Relaxed point defects in BaGe7P10 (P1)

Each is one defect in a periodic cell, named by the atoms that it adds and removes. Nearby atoms may have rearranged, and its site needn't be the most stable one. Unless it was free, the lattice is the bulk crystal's, which may come from another functional.

One P vacancy (Ba3Ge21P29, charge -3), loosely relaxed in r2SCAN:
53
Lattice="-2.8965 -5.1909 -7.7873 -7.642 -2.8428 7.791 -8.5772 8.0494 0.0036" pbc="T T T"
Ge -6.011 -2.526 -6.413
P -8.276 -2.501 -5.818
P -4.788 -4.028 -5.029
Ge -8.346 1.928 -4.974
Ge -11.381 0.169 -4.305
P -10.523 2.348 -4.259
Ge -5.007 0.15 -4.218
Ge -8.249 -1.554 -3.692
P -13.519 0.527 -3.377
P -7.206 0.52 -3.445
Ge -11.432 -3.23 -2.882
Ge -5.024 -3.098 -2.867
P -10.352 -1.166 -2.696
P -4.053 -1.066 -2.536
P -9.428 5.285 -2.313
Ge -8.284 -4.939 -1.961
P -7.206 -2.832 -2.036
Ge -10.336 3.162 -1.992
P -6.287 3.288 -1.386
P -12.636 3.377 -1.385
P -10.521 -4.694 -1.319
P -9.666 1.381 -0.627
P -3.186 1.514 -0.607
P -16.124 1.535 -0.46
Ba -6.359 -0.06 -0.094
Ba -12.854 0.084 0.051
P -9.731 -1.219 0.528
P -16.086 -1.411 0.581
P -3.205 -1.372 0.669
Ge -6.24 4.45 0.669
Ge -12.569 4.52 0.67
Ge -10.226 -3.53 0.812
P -6.26 -3.369 1.222
P -8.531 4.667 1.234
P -12.618 -3.274 1.299
Ge -9.54 2.534 1.353
Ge -16.107 2.666 1.592
P -11.774 2.743 1.991
P -14.697 1.025 2.723
Ge -9.547 -0.934 2.785
P -8.34 1.081 2.767
Ge -3.16 -0.844 2.885
Ge -9.451 -4.742 3.231
Ge -6.288 -2.672 3.424
P -11.739 -0.508 3.541
P -5.373 -0.508 3.569
P -8.51 -2.645 4.082
Ge -11.738 3.682 4.115
Ge -14.913 1.925 4.865
P -13.863 4.016 5.05
Ge -11.661 0.275 5.779
P -10.66 2.434 5.77
Ba -7.774 -2.936 7.506

One P vacancy (Ba3Ge21P29, charge +1), relaxed in r2SCAN:
53
Lattice="-2.8965 -5.1909 -7.7873 -7.642 -2.8428 7.791 -8.5772 8.0494 0.0036" pbc="T T T"
Ge -6.06 -2.636 -6.46
P -8.299 -2.473 -5.816
P -4.844 -4.179 -5.101
Ge -8.303 1.947 -4.859
Ge -5.012 0.146 -4.314
Ge -11.367 0.204 -4.244
P -10.409 2.335 -3.917
Ge -8.226 -1.547 -3.691
P -13.55 0.481 -3.419
P -7.142 0.491 -3.372
Ge -11.425 -3.227 -3.08
Ge -4.996 -3.279 -2.96
P -10.348 -1.198 -2.707
P -3.984 -1.196 -2.702
P -7.121 -2.813 -2.06
Ge -8.198 -4.917 -2.047
P -9.358 5.325 -2.019
Ge -10.32 3.163 -1.652
P -10.484 -4.722 -1.492
P -6.318 3.344 -1.375
P -12.654 3.284 -1.346
P -15.966 1.493 -0.664
P -3.2 1.458 -0.68
Ba -12.978 -0.08 -0.003
Ba -6.249 -0.056 0.036
P -9.689 -1.349 0.51
Ge -10.443 -3.516 0.573
P -3.244 -1.483 0.604
P -16.064 -1.347 0.696
Ge -12.72 4.472 0.678
Ge -6.218 4.505 0.685
Ge -9.623 2.778 1.106
P -12.714 -3.349 1.234
P -6.395 -3.332 1.263
Ge -15.965 2.587 1.344
P -8.488 4.856 1.25
P -9.629 -5.283 1.919
P -11.817 2.679 1.883
P -8.398 1.142 2.477
Ge -9.604 -0.887 2.741
P -14.742 1.104 2.748
Ge -3.216 -0.951 2.821
Ge -6.301 -2.673 3.494
P -11.794 -0.52 3.485
P -5.404 -0.512 3.502
Ge -11.712 3.622 4.024
Ge -9.537 -4.373 4.073
P -8.46 -2.291 4.333
Ge -14.895 2.007 4.881
P -13.789 4.036 5.073
Ge -11.696 0.236 5.738
P -10.636 2.364 5.659
Ba -7.687 -2.779 7.693

One P vacancy (Ba3Ge21P29, charge -1), relaxed in r2SCAN:
53
Lattice="-2.8965 -5.1909 -7.7873 -7.642 -2.8428 7.791 -8.5772 8.0494 0.0036" pbc="T T T"
Ge -6.088 -2.598 -6.438
P -8.33 -2.449 -5.82
P -4.881 -4.131 -5.075
Ge -8.363 1.938 -4.968
Ge -11.386 0.174 -4.377
Ge -5.052 0.181 -4.274
P -10.55 2.362 -4.325
Ge -8.29 -1.516 -3.688
P -13.524 0.449 -3.442
P -7.208 0.528 -3.383
Ge -11.448 -3.203 -2.885
Ge -5.045 -3.241 -2.931
P -4.003 -1.167 -2.691
P -10.397 -1.113 -2.698
P -7.181 -2.766 -2.055
P -9.425 5.263 -2.092
Ge -8.226 -4.891 -2.022
Ge -10.272 3.005 -1.951
P -12.618 3.318 -1.437
P -6.369 3.343 -1.404
P -10.482 -4.672 -1.344
P -15.991 1.497 -0.663
P -3.241 1.493 -0.655
Ba -12.9 0.023 -0.015
Ba -8.581 7.995 0.012
Ba -6.333 -0.025 0.103
P -15.944 -1.408 0.601
P -3.261 -1.446 0.621
P -9.657 -1.317 0.638
Ge -12.588 4.431 0.637
Ge -6.27 4.512 0.649
Ge -10.406 -3.485 0.691
Ge -9.394 2.421 0.996
P -6.298 -3.351 1.233
P -8.54 4.701 1.199
P -12.702 -3.313 1.27
Ge -15.941 2.601 1.341
P -11.656 2.66 1.841
P -9.596 -5.259 1.984
P -14.748 1.081 2.717
P -8.352 1.096 2.795
Ge -9.571 -0.855 2.88
Ge -3.202 -0.95 2.851
Ge -6.292 -2.664 3.471
P -11.797 -0.499 3.526
P -5.389 -0.497 3.51
Ge -11.707 3.599 3.968
Ge -9.52 -4.331 4.105
P -8.428 -2.281 4.392
Ge -14.944 2.015 4.843
P -13.794 4.025 5.028
P -10.706 2.424 5.724
Ge -11.738 0.28 5.768

One P vacancy (Ba3Ge21P29, charge -2, atomic moments summing to 0.5 μB), loosely relaxed in r2SCAN:
53
Lattice="-2.8965 -5.1909 -7.7873 -7.642 -2.8428 7.791 -8.5772 8.0494 0.0036" pbc="T T T"
Ge -6.038 -2.562 -6.455
P -8.282 -2.498 -5.805
P -4.809 -4.081 -5.092
Ge -8.317 1.92 -4.931
Ge -11.374 0.167 -4.298
Ge -5.011 0.156 -4.302
P -10.501 2.338 -4.24
Ge -8.238 -1.559 -3.678
P -13.526 0.516 -3.411
P -7.164 0.493 -3.409
Ge -11.431 -3.236 -2.857
Ge -4.993 -3.154 -2.939
P -3.817 -1.17 -2.844
P -10.345 -1.173 -2.686
P -9.467 5.312 -2.305
P -7.134 -2.788 -2.028
Ge -10.346 3.154 -1.981
Ge -8.217 -4.913 -1.916
P -6.31 3.317 -1.378
P -12.652 3.353 -1.411
P -10.466 -4.686 -1.286
P -3.224 1.485 -0.657
P -9.647 1.392 -0.617
P -16.109 1.522 -0.433
Ba -6.432 -0.011 -0.025
Ba -12.867 0.093 0.033
P -9.733 -1.253 0.548
P -16.058 -1.409 0.626
P -3.28 -1.396 0.618
Ge -12.621 4.491 0.651
Ge -6.241 4.457 0.684
Ge -10.32 -3.52 0.862
P -12.702 -3.277 1.223
P -8.533 4.685 1.241
P -6.308 -3.386 1.253
Ge -9.544 2.552 1.359
Ge -16.095 2.613 1.634
P -11.786 2.735 1.973
Ge -9.556 -0.907 2.797
Ge -3.18 -0.883 2.838
P -14.682 1.022 2.762
P -8.343 1.094 2.778
Ge -9.414 -4.604 3.322
Ge -6.275 -2.664 3.455
P -11.761 -0.498 3.504
P -5.36 -0.491 3.605
Ge -11.744 3.672 4.098
P -8.486 -2.543 4.163
Ge -14.935 1.954 4.88
P -13.851 4.022 5.079
Ge -11.69 0.275 5.755
P -10.675 2.431 5.761
Ba -7.764 -2.93 7.549

One Ba vacancy (Ba2Ge21P30, charge -2), relaxed in r2SCAN:
53
Lattice="-2.8965 -5.1909 -7.7873 -7.642 -2.8428 7.791 -8.5772 8.0494 0.0036" pbc="T T T"
Ge -6.038 -2.608 -6.461
P -8.293 -2.487 -5.857
P -4.889 -4.153 -5.077
Ge -8.317 1.919 -4.998
Ge -5.023 0.197 -4.373
Ge -11.408 0.187 -4.265
P -10.497 2.347 -4.268
Ge -8.281 -1.54 -3.74
P -7.165 0.498 -3.459
P -13.553 0.546 -3.343
Ge -11.468 -3.167 -2.902
Ge -5.038 -3.221 -2.937
P -10.338 -1.139 -2.666
P -4.006 -1.139 -2.748
P -7.184 -2.782 -2.092
Ge -8.231 -4.916 -2.043
Ge -10.417 3.102 -2.006
P -9.411 5.267 -2.035
P -10.485 -4.686 -1.413
P -12.7 3.296 -1.411
P -6.314 3.319 -1.426
P -15.965 1.486 -0.709
P -9.52 1.5 -0.655
P -3.204 1.49 -0.683
Ba -10.528 -8.024 -0.003
Ba -6.381 0.026 -0.03
P -3.272 -1.459 0.598
P -16.019 -1.442 0.573
P -9.532 -1.423 0.622
Ge -6.287 4.468 0.65
Ge -10.39 -3.532 0.652
Ge -12.612 4.425 0.672
P -6.319 -3.362 1.212
P -12.699 -3.323 1.187
Ge -15.901 2.558 1.309
P -8.558 4.67 1.287
Ge -9.596 2.55 1.357
P -9.566 -5.321 1.955
P -11.832 2.658 2.009
P -14.695 1.054 2.705
Ge -3.202 -0.974 2.832
Ge -9.587 -0.913 2.829
P -8.363 1.087 2.753
Ge -6.303 -2.699 3.456
P -11.786 -0.463 3.478
P -5.405 -0.529 3.489
Ge -9.53 -4.378 4.083
Ge -11.73 3.685 4.103
P -8.433 -2.342 4.385
Ge -14.946 1.965 4.829
P -13.865 4.023 5.079
Ge -11.674 0.295 5.728
P -10.685 2.445 5.794

One Ba vacancy (Ba2Ge21P30, charge -1, atomic moments summing to 0.5 μB), relaxed in r2SCAN:
53
Lattice="-2.8965 -5.1909 -7.7873 -7.642 -2.8428 7.791 -8.5772 8.0494 0.0036" pbc="T T T"
Ge -6.033 -2.6 -6.471
P -8.285 -2.483 -5.855
P -4.885 -4.155 -5.091
Ge -8.317 1.912 -5.013
Ge -5.032 0.197 -4.374
Ge -11.425 0.174 -4.269
P -10.503 2.329 -4.282
Ge -8.282 -1.54 -3.736
P -7.173 0.504 -3.46
P -13.566 0.533 -3.348
Ge -11.483 -3.166 -2.881
Ge -5.036 -3.237 -2.949
P -10.345 -1.137 -2.668
P -4.018 -1.147 -2.749
Ge -8.228 -4.913 -2.051
P -7.178 -2.787 -2.096
Ge -10.465 3.092 -2.03
P -9.415 5.232 -2.038
P -10.481 -4.674 -1.405
P -12.737 3.264 -1.404
P -6.344 3.31 -1.42
P -15.953 1.495 -0.72
P -3.197 1.487 -0.687
P -9.406 1.537 -0.629
Ba -10.523 -7.993 -0.007
Ba -6.237 -0.015 -0.023
Ge -10.424 -3.493 0.642
P -3.239 -1.487 0.595
P -16.035 -1.439 0.556
P -9.461 -1.388 0.643
Ge -12.622 4.416 0.668
Ge -6.286 4.466 0.651
P -6.33 -3.361 1.225
P -12.729 -3.291 1.179
Ge -15.914 2.562 1.297
P -8.558 4.679 1.277
Ge -9.594 2.569 1.419
P -9.578 -5.272 1.943
P -11.854 2.631 1.998
P -14.707 1.056 2.692
Ge -3.2 -0.978 2.825
P -8.34 1.094 2.779
Ge -9.586 -0.891 2.874
Ge -6.301 -2.694 3.466
P -11.803 -0.459 3.47
P -5.405 -0.527 3.481
Ge -9.537 -4.379 4.094
Ge -11.738 3.669 4.095
P -8.431 -2.338 4.398
Ge -14.95 1.955 4.819
P -13.868 4.013 5.078
Ge -11.691 0.276 5.725
P -10.713 2.436 5.799

One Ge vacancy (Ba3Ge20P30, charge -4), relaxed in r2SCAN:
53
Lattice="-2.8965 -5.1909 -7.7873 -7.642 -2.8428 7.791 -8.5772 8.0494 0.0036" pbc="T T T"
Ge -6.062 -2.533 -6.422
P -8.326 -2.553 -5.836
P -4.808 -4.001 -5.025
Ge -8.361 1.845 -4.933
Ge -11.404 0.127 -4.253
Ge -5.067 0.16 -4.263
P -10.569 2.308 -4.265
Ge -8.292 -1.617 -3.702
P -7.244 0.426 -3.403
P -13.551 0.509 -3.363
Ge -11.427 -3.291 -2.869
Ge -5.056 -3.085 -2.877
P -10.37 -1.223 -2.665
P -3.95 -1.073 -2.657
P -9.446 5.303 -2.144
P -7.206 -2.752 -2.015
Ge -10.411 3.182 -2.011
Ge -8.175 -4.946 -1.86
P -6.379 3.314 -1.449
P -12.679 3.45 -1.354
P -10.448 -4.713 -1.267
P -9.679 1.462 -0.655
P -3.238 1.52 -0.633
P -16.02 1.404 -0.468
Ba -6.358 -0.028 -0.023
Ba -12.841 0.094 0.056
P -16.095 -1.493 0.612
P -9.773 -1.318 0.584
P -3.058 -1.317 0.683
Ge -6.311 4.4 0.656
Ge -12.698 4.689 0.681
Ge -10.191 -3.635 0.905
P -6.37 -3.106 1.105
P -12.629 -3.299 1.278
Ge -9.632 2.582 1.34
P -8.578 4.688 1.269
P -16.718 1.893 1.515
P -11.871 2.832 1.95
P -14.994 1.076 2.559
P -8.418 1.099 2.727
Ge -9.609 -0.909 2.81
Ge -3.17 -0.819 2.89
Ge -6.341 -2.604 3.319
P -11.826 -0.486 3.545
Ge -9.621 -4.538 3.625
P -5.352 -0.473 3.655
Ge -11.802 3.688 4.104
P -8.484 -2.426 4.243
Ge -15.007 1.959 4.76
P -13.961 4.034 4.966
P -10.685 2.431 5.746
Ge -11.738 0.304 5.787
Ba -7.587 -2.812 7.691

One Ge vacancy (Ba3Ge20P30, charge -2), loosely relaxed in r2SCAN:
53
Lattice="-2.8965 -5.1909 -7.7873 -7.642 -2.8428 7.791 -8.5772 8.0494 0.0036" pbc="T T T"
Ge -6.013 -2.551 -6.453
P -8.276 -2.518 -5.852
P -4.815 -4.052 -5.053
Ge -8.356 1.908 -5.014
Ge -11.396 0.151 -4.356
P -10.534 2.325 -4.309
Ge -4.997 0.116 -4.23
Ge -8.25 -1.565 -3.729
P -7.206 0.508 -3.483
P -13.526 0.513 -3.412
Ge -11.444 -3.241 -2.908
Ge -5.012 -3.102 -2.897
P -10.361 -1.179 -2.75
P -4.049 -1.074 -2.534
P -9.489 5.312 -2.499
P -7.199 -2.836 -2.072
Ge -10.35 3.152 -2.056
Ge -8.293 -4.921 -1.981
P -10.529 -4.72 -1.355
P -12.646 3.344 -1.436
P -6.306 3.29 -1.421
P -9.666 1.354 -0.672
P -3.201 1.505 -0.656
P -16.21 1.544 -0.433
Ba -0.182 -0.155 -0.316
Ba -6.368 -0.038 -0.156
Ba -12.872 0.045 0.015
P -9.714 -1.203 0.449
P -16.083 -1.429 0.54
P -3.256 -1.396 0.634
Ge -6.24 4.433 0.642
Ge -12.559 4.475 0.624
Ge -10.214 -3.508 0.758
P -6.252 -3.354 1.2
P -8.54 4.634 1.185
P -12.581 -3.312 1.288
Ge -9.54 2.498 1.318
Ge -16.025 2.686 1.569
P -11.776 2.711 1.962
Ge -9.596 -0.946 2.707
P -14.714 1.032 2.693
P -8.344 1.042 2.75
Ge -3.175 -0.873 2.854
P -9.209 -4.664 3.096
Ge -6.265 -2.673 3.405
P -11.768 -0.529 3.501
P -5.384 -0.506 3.557
P -8.543 -2.731 3.99
Ge -11.733 3.667 4.082
Ge -14.923 1.93 4.834
P -13.856 4.014 5.028
Ge -11.677 0.269 5.735
P -10.669 2.42 5.743

One Ge vacancy (Ba3Ge20P30, charge -3, atomic moments summing to 0.5 μB), relaxed in r2SCAN:
53
Lattice="-2.8965 -5.1909 -7.7873 -7.642 -2.8428 7.791 -8.5772 8.0494 0.0036" pbc="T T T"
Ge -6.082 -2.57 -6.435
P -8.335 -2.561 -5.826
P -4.805 -4.025 -5.051
Ge -8.352 1.832 -4.918
Ge -11.409 0.127 -4.268
Ge -5.093 0.172 -4.273
P -10.561 2.294 -4.268
Ge -8.288 -1.619 -3.696
P -7.244 0.422 -3.373
P -13.549 0.512 -3.374
Ge -5.037 -3.104 -2.911
Ge -11.435 -3.279 -2.818
P -3.888 -1.1 -2.767
P -10.371 -1.215 -2.667
P -9.464 5.314 -2.25
P -7.169 -2.729 -2.01
Ge -10.424 3.17 -2.029
Ge -8.139 -4.928 -1.832
P -6.393 3.316 -1.446
P -12.684 3.443 -1.367
P -10.427 -4.735 -1.224
P -3.25 1.509 -0.659
P -9.654 1.482 -0.645
P -16.005 1.402 -0.461
Ba -6.379 -0.025 0.021
Ba -12.838 0.102 0.04
P -16.072 -1.506 0.627
P -9.752 -1.344 0.61
P -3.079 -1.338 0.664
Ge -6.306 4.394 0.66
Ge -12.712 4.668 0.679
Ge -10.339 -3.585 0.935
P -6.383 -3.12 1.128
P -12.717 -3.293 1.264
P -8.575 4.68 1.258
Ge -9.638 2.588 1.361
P -16.687 1.842 1.534
P -11.88 2.822 1.956
P -14.955 1.047 2.566
Ge -9.625 -0.879 2.835
P -8.419 1.11 2.772
Ge -3.172 -0.835 2.872
Ge -6.316 -2.581 3.331
P -11.845 -0.479 3.542
Ge -9.568 -4.427 3.556
P -5.339 -0.451 3.672
Ge -11.8 3.691 4.105
P -8.471 -2.378 4.254
Ge -14.985 1.966 4.749
P -13.951 4.044 4.982
Ge -11.755 0.308 5.785
P -10.702 2.436 5.764
Ba -16.149 5.196 7.7

One Ge vacancy (Ba3Ge20P30, charge -1, atomic moments summing to 0.5 μB), loosely relaxed in r2SCAN:
53
Lattice="-2.8965 -5.1909 -7.7873 -7.642 -2.8428 7.791 -8.5772 8.0494 0.0036" pbc="T T T"
Ge -6.054 -2.589 -6.451
P -8.302 -2.526 -5.832
P -4.825 -4.046 -5.047
Ge -8.336 1.909 -5.005
Ge -11.406 0.158 -4.397
P -10.539 2.335 -4.378
Ge -5.016 0.121 -4.208
Ge -8.27 -1.561 -3.717
P -7.217 0.507 -3.467
P -13.518 0.51 -3.431
Ge -11.45 -3.251 -2.97
Ge -5.043 -3.091 -2.902
P -10.393 -1.18 -2.778
P -4.029 -1.087 -2.553
P -9.459 5.311 -2.493
Ge -10.424 3.127 -2.129
P -7.21 -2.806 -2.05
Ge -8.276 -4.899 -1.945
P -10.545 -4.736 -1.404
P -6.289 3.286 -1.415
P -12.678 3.36 -1.44
P -9.614 1.424 -0.746
P -3.199 1.494 -0.666
P -16.219 1.566 -0.383
Ba -6.33 -0.032 -0.159
Ba -12.864 0.021 -0.004
P -9.675 -1.338 0.478
P -16.059 -1.436 0.552
P -3.249 -1.401 0.633
Ge -6.227 4.429 0.648
Ge -12.574 4.481 0.631
Ge -10.397 -3.537 0.695
P -6.263 -3.327 1.228
P -8.537 4.632 1.151
P -12.68 -3.318 1.302
Ge -9.545 2.504 1.278
Ge -15.98 2.691 1.625
P -11.771 2.71 1.946
Ge -9.602 -0.981 2.739
P -14.678 1.025 2.71
P -8.349 1.01 2.687
Ge -3.17 -0.869 2.85
P -9.125 -4.654 3.238
Ge -6.236 -2.644 3.436
P -11.772 -0.536 3.49
P -5.358 -0.483 3.591
P -8.491 -2.677 4.064
Ge -11.734 3.668 4.064
Ge -14.878 1.929 4.839
P -13.837 4.025 5.051
Ge -11.665 0.264 5.726
P -10.659 2.414 5.709
Ba -7.807 -2.949 7.53

One interstitial P atom (Ba3Ge21P31, charge +1), loosely relaxed in r2SCAN:
55
Lattice="-2.8965 -5.1909 -7.7873 -7.642 -2.8428 7.791 -8.5772 8.0494 0.0036" pbc="T T T"
Ge -6.136 -2.592 -6.41
P -8.366 -2.435 -5.759
P -4.93 -4.113 -5.042
Ge -8.228 1.962 -4.786
Ge -5.038 0.146 -4.261
Ge -11.382 0.204 -4.304
P -10.491 2.365 -4.31
Ge -8.281 -1.551 -3.614
P -13.525 0.526 -3.398
P -7.145 0.444 -3.267
Ge -11.414 -3.244 -2.935
Ge -5.075 -3.216 -2.907
P -10.401 -1.159 -2.686
P -3.949 -1.186 -2.702
Ge -10.407 3.119 -2.058
P -9.402 5.254 -2.114
Ge -8.253 -4.974 -1.998
P -7.2 -2.832 -1.982
P -10.523 -4.781 -1.368
P -12.676 3.326 -1.399
P -6.353 3.34 -1.394
P -9.523 1.53 -0.683
P -3.433 1.54 -0.646
P -15.628 1.58 -0.54
Ba -0.724 -0.049 -0.236
Ba -12.524 0.031 -0.019
Ba -6.455 0.042 0.05
P -16.895 0.131 0.416
P -9.613 -1.459 0.577
Ge -10.42 -3.594 0.679
P -3.437 -1.411 0.662
Ge -12.663 4.46 0.682
Ge -6.254 4.487 0.661
P -15.584 -1.517 0.767
P -8.528 4.796 1.227
P -12.7 -3.351 1.279
P -6.341 -3.242 1.267
Ge -9.515 2.636 1.31
Ge -15.878 2.683 1.478
P -9.601 -5.412 1.909
P -11.749 2.728 1.959
P -8.371 1.075 2.704
Ge -9.621 -0.917 2.792
P -14.67 1.128 2.783
Ge -3.244 -0.924 2.881
Ge -6.29 -2.634 3.503
P -11.814 -0.517 3.498
P -5.43 -0.474 3.547
Ge -9.543 -4.421 4.001
Ge -11.713 3.676 4.071
P -8.48 -2.353 4.306
Ge -14.876 2.039 4.901
P -13.795 4.09 5.087
Ge -11.755 0.339 5.724
P -10.642 2.414 5.728

One interstitial P atom (Ba3Ge21P31, charge +3), loosely relaxed in r2SCAN:
55
Lattice="-2.8965 -5.1909 -7.7873 -7.642 -2.8428 7.791 -8.5772 8.0494 0.0036" pbc="T T T"
Ge -6.165 -2.597 -6.458
P -8.393 -2.447 -5.808
P -5.009 -4.117 -5.046
Ge -8.34 1.992 -4.949
P -10.556 2.382 -4.369
Ge -11.401 0.198 -4.342
Ge -5.051 0.155 -4.337
Ge -8.324 -1.537 -3.672
P -7.211 0.513 -3.48
P -13.539 0.558 -3.434
Ge -11.435 -3.242 -2.965
Ge -5.116 -3.222 -2.921
P -10.425 -1.15 -2.706
P -4.024 -1.177 -2.729
Ge -8.333 -4.948 -2.093
Ge -10.441 3.125 -2.086
P -7.248 -2.846 -2.025
P -9.481 5.295 -2.046
P -10.568 -4.787 -1.4
P -12.711 3.298 -1.438
P -6.359 3.318 -1.435
P -15.608 1.565 -0.764
P -16.863 -0.267 -0.726
P -9.554 1.521 -0.718
P -3.447 1.516 -0.69
Ba -12.46 -0.004 -0.04
Ba -6.497 0.032 -0.044
Ba -0.748 0.03 -0.02
Ge -10.432 -3.615 0.648
P -15.595 -1.567 0.578
P -9.569 -1.508 0.593
P -3.497 -1.453 0.595
Ge -6.323 4.447 0.625
Ge -12.666 4.407 0.65
P -12.716 -3.365 1.226
P -8.583 4.791 1.191
P -6.368 -3.44 1.263
Ge -9.535 2.612 1.286
Ge -15.991 2.509 1.401
P -9.676 -5.453 1.908
P -11.768 2.7 1.957
P -8.376 1.065 2.681
Ge -9.629 -0.928 2.798
Ge -3.286 -0.947 2.811
P -14.688 1.114 2.766
P -11.827 -0.511 3.448
Ge -6.409 -2.631 3.465
P -5.472 -0.5 3.467
Ge -9.594 -4.432 4.016
Ge -11.605 3.67 4.05
P -8.542 -2.368 4.368
Ge -15.004 1.988 4.932
P -13.773 4.04 4.998
Ge -11.756 0.317 5.675
P -10.649 2.398 5.739

One interstitial P atom (Ba3Ge21P31, charge -1), loosely relaxed in r2SCAN:
55
Lattice="-2.8965 -5.1909 -7.7873 -7.642 -2.8428 7.791 -8.5772 8.0494 0.0036" pbc="T T T"
Ge -5.986 -2.512 -6.476
P -8.225 -2.449 -5.787
P -4.882 -4.093 -5.068
Ge -8.379 1.928 -5.034
P -10.64 2.471 -4.698
Ge -11.357 0.215 -4.397
Ge -4.995 0.201 -4.392
Ge -8.233 -1.476 -3.666
P -13.495 0.561 -3.428
P -7.142 0.575 -3.44
Ge -5.043 -3.207 -2.924
Ge -11.335 -3.14 -2.791
P -3.985 -1.132 -2.747
P -10.329 -1.042 -2.678
Ge -10.522 3.215 -2.427
P -9.409 5.262 -2.131
Ge -8.218 -4.894 -2.045
P -7.164 -2.77 -2.036
P -8.988 1.774 -1.612
P -12.665 3.286 -1.406
P -6.236 3.269 -1.431
P -10.442 -4.718 -1.344
P -15.988 1.507 -0.666
P -3.166 1.528 -0.666
Ba -13.1 -0.052 -0.043
Ba -6.231 0.058 0.016
P -10.18 1.079 -0.027
P -16.067 -1.48 0.538
P -9.56 -1.135 0.46
P -3.223 -1.443 0.589
Ge -6.271 4.399 0.645
Ge -10.155 -3.546 0.716
Ge -12.573 4.45 0.679
P -12.512 -3.297 1.18
P -6.31 -3.333 1.206
P -8.581 4.59 1.173
Ge -15.926 2.574 1.367
Ge -9.571 2.53 1.65
P -9.576 -5.502 2.028
P -11.851 2.707 2.101
P -14.726 1.046 2.707
Ge -3.192 -0.912 2.813
Ge -9.53 -0.807 2.754
P -8.231 1.13 2.898
Ge -6.272 -2.683 3.446
P -11.716 -0.466 3.474
P -5.386 -0.513 3.494
Ge -9.526 -4.359 4.026
Ge -11.747 3.738 4.148
P -8.451 -2.304 4.228
Ge -14.893 1.942 4.853
P -13.886 4.035 5.113
Ge -11.618 0.325 5.733
P -10.62 2.473 5.756
Ba -7.667 -2.793 7.655

One interstitial P atom (Ba3Ge21P31, charge -3), loosely relaxed in r2SCAN:
55
Lattice="-2.8965 -5.1909 -7.7873 -7.642 -2.8428 7.791 -8.5772 8.0494 0.0036" pbc="T T T"
Ge -6.031 -2.674 -6.452
P -8.241 -2.525 -5.866
P -4.809 -4.19 -5.051
Ge -11.394 0.008 -4.85
Ge -8.295 1.892 -4.934
Ge -5.027 0.121 -4.338
P -10.507 2.246 -4.321
Ge -8.277 -1.585 -3.755
P -13.408 0.442 -3.437
P -7.159 0.445 -3.408
Ge -11.369 -3.235 -2.976
Ge -5.024 -3.24 -2.922
P -10.424 -1.116 -2.917
P -4.013 -1.155 -2.657
Ge -10.449 2.889 -2.075
P -9.324 4.959 -2.083
Ge -8.163 -4.863 -1.954
P -7.15 -2.738 -2.048
P -10.42 -4.705 -1.356
P -12.684 3.29 -1.385
P -6.222 3.334 -1.291
P -3.092 1.495 -0.709
P -9.656 1.403 -0.57
P -15.786 1.596 -0.608
P -2.073 -1.26 -0.433
Ba -12.701 -0.019 0.031
Ba -6.555 0.169 -0.034
P -9.186 5.239 0.089
Ba -18.624 0.292 0.192
Ge -10.381 -3.588 0.734
P -15.815 -1.475 0.657
P -9.62 -1.453 0.655
P -3.733 -1.443 0.823
Ge -12.703 4.311 0.755
Ge -6.502 4.543 0.801
P -12.676 -3.374 1.208
P -6.38 -3.343 1.339
Ge -9.354 2.863 1.292
Ge -15.892 2.585 1.455
P -11.693 2.655 1.988
P -9.526 -5.277 2.143
P -14.664 1.028 2.747
P -8.424 1.012 2.708
Ge -9.542 -0.974 2.893
Ge -3.203 -0.942 3.045
P -11.755 -0.561 3.507
Ge -6.285 -2.672 3.581
P -5.418 -0.473 3.602
Ge -11.706 3.659 4.087
Ge -9.483 -4.328 4.294
P -8.411 -2.296 4.51
Ge -14.776 1.89 4.897
P -13.812 4.002 5.152
P -10.602 2.398 5.715
Ge -11.667 0.275 5.76

One interstitial P atom (Ba3Ge21P31, charge +2, atomic moments summing to 0.5 μB), loosely relaxed in r2SCAN:
55
Lattice="-2.8965 -5.1909 -7.7873 -7.642 -2.8428 7.791 -8.5772 8.0494 0.0036" pbc="T T T"
Ge -6.145 -2.572 -6.405
P -8.372 -2.4 -5.761
P -4.971 -4.104 -5.016
Ge -8.27 1.985 -4.809
Ge -11.38 0.219 -4.297
Ge -5.025 0.167 -4.27
P -10.508 2.396 -4.317
Ge -8.282 -1.525 -3.61
P -13.526 0.531 -3.398
P -7.15 0.498 -3.321
Ge -11.404 -3.229 -2.923
Ge -5.087 -3.203 -2.888
P -3.98 -1.165 -2.679
P -10.397 -1.136 -2.67
Ge -8.276 -4.955 -2.01
P -7.211 -2.83 -1.966
Ge -10.403 3.144 -2.049
P -9.426 5.297 -2.037
P -10.528 -4.775 -1.352
P -12.675 3.324 -1.403
P -6.344 3.36 -1.379
P -9.509 1.538 -0.694
P -15.572 1.608 -0.597
P -3.445 1.555 -0.641
P -16.866 -0.087 -0.227
Ba -0.769 0.023 -0.056
Ba -12.453 0.006 -0.017
Ba -6.46 0.05 0.035
P -9.559 -1.49 0.627
Ge -10.406 -3.606 0.698
P -15.553 -1.5 0.743
P -3.474 -1.445 0.671
Ge -12.661 4.418 0.694
Ge -6.27 4.512 0.668
P -8.54 4.817 1.235
P -12.684 -3.345 1.282
P -6.351 -3.35 1.295
Ge -9.489 2.633 1.308
Ge -15.924 2.597 1.494
P -9.626 -5.436 1.953
P -11.719 2.699 1.958
P -8.346 1.081 2.72
Ge -9.592 -0.916 2.834
P -14.656 1.12 2.824
Ge -3.259 -0.931 2.884
Ge -6.328 -2.635 3.514
P -11.792 -0.502 3.498
P -5.439 -0.479 3.544
Ge -9.557 -4.415 4.052
Ge -11.664 3.662 4.056
P -8.487 -2.356 4.379
Ge -14.928 2.043 4.946
P -13.765 4.068 5.046
Ge -11.749 0.354 5.721
P -10.632 2.421 5.744
